Relaxed structures from a DFT study of the aqueous cleavage of the Si-Ge bond of SiH2(GeH3)-GeH3 (a cluster model of SiGe) by OH⁻; 3 further explicit waters

They can include metastable forms and fragments. Learned potentials proposed many of the starting structures.

The reactants' complex (2 Ge, 15 H, 4 O and 1 Si atoms, charge -1, singlet), relaxed in B3LYP-D4 in a continuum of water:
22
pbc="F F F"
Ge 1.183 -1.578 1.807
Si -0.87 -1.658 0.589
Ge -2.397 0.028 1.319
O -1.819 1.219 -2.26
O 0.784 1.165 -2.083
O 1.035 2.268 0.281
O 2.492 -0.769 -1.671
H 1.936 -0.252 1.57
H 2.123 -2.731 1.394
H 0.909 -1.701 3.321
H -0.611 -1.527 -0.867
H -1.494 -2.99 0.82
H -1.86 1.441 1.021
H -2.625 -0.09 2.841
H -3.764 -0.125 0.618
H -2.113 1.604 -1.421
H 1.159 1.779 -2.732
H -0.804 1.205 -2.195
H 1.164 1.518 0.881
H 0.944 1.845 -0.638
H 1.833 -0.012 -1.835
H 2.794 -0.639 -0.761

The products' complex (2 Ge, 15 H, 4 O and 1 Si atoms, charge -1, singlet), relaxed in B3LYP-D4 in a continuum of water:
22
pbc="F F F"
Ge 0.923 2.626 0.52
Si -0.015 0.729 1.658
Ge 2.179 -1.195 -1.694
O -0.737 -2.773 0.56
O -1.373 0.591 -1.795
O -3.581 -0.278 1.296
O -0.994 -0.143 0.72
H 1.76 2.25 -0.725
H -0.164 3.614 0.029
H 1.861 3.444 1.446
H 1.134 -0.062 2.201
H -0.716 1.284 2.861
H 3.577 -1.567 -2.221
H 1.631 -0.009 -2.507
H 1.238 -2.402 -1.859
H 2.272 -0.808 -0.211
H -0.809 -1.774 0.617
H -1.206 0.311 -0.847
H -3.804 -1.216 1.211
H -0.505 0.535 -2.221
H -0.072 -2.929 -0.127
H -2.602 -0.23 1.088

An intermediate (2 Ge, 15 H, 4 O and 1 Si atoms, charge -1, singlet), relaxed in B3LYP-D4 in a continuum of water:
22
pbc="F F F"
Ge -0.547 -1.391 -0.607
Si 1.081 0.347 -0.82
Ge 2.049 -0.986 -2.934
O 0.444 1.27 0.61
O 0.241 -0.091 2.958
O -2.461 0.718 3.136
O -2.198 1.918 0.591
H -1.365 -1.514 -1.916
H 0.159 -2.756 -0.416
H -1.577 -1.262 0.547
H 0.879 1.46 -1.789
H 2.45 0.175 -0.259
H 1.175 -1.207 -4.235
H 3.294 -0.26 -3.59
H 2.655 -2.439 -2.785
H -2.49 1.154 2.255
H 0.291 -1.03 2.727
H 0.356 0.386 2.093
H 0.94 2.085 0.791
H -1.541 0.374 3.176
H -1.231 1.693 0.553
H -2.606 1.357 -0.086

An intermediate (2 Ge, 15 H, 4 O and 1 Si atoms, charge -1, singlet), relaxed in B3LYP-D4 in a continuum of water:
22
pbc="F F F"
Ge 0.316 -1.551 1.492
Si -1.583 -0.124 1.185
Ge 1.507 2.653 1.231
O -1.847 0.21 -0.423
O 0.154 1.437 -1.648
O -1.401 -2 -2.068
O 1.199 -1.07 -2.311
H 1.572 -1.015 0.779
H 0.025 -2.961 0.931
H 0.649 -1.705 2.992
H -1.424 1.129 1.968
H -2.806 -0.823 1.656
H 2.865 3.439 1.571
H 0.58 3.648 2.082
H 1.674 1.602 2.429
H -1.126 0.731 -0.895
H 0.655 1.824 -0.879
H 0.648 0.619 -1.895
H -1.711 -1.236 -1.531
H -1.905 -1.95 -2.895
H 0.304 -1.483 -2.261
H 1.654 -1.376 -1.511
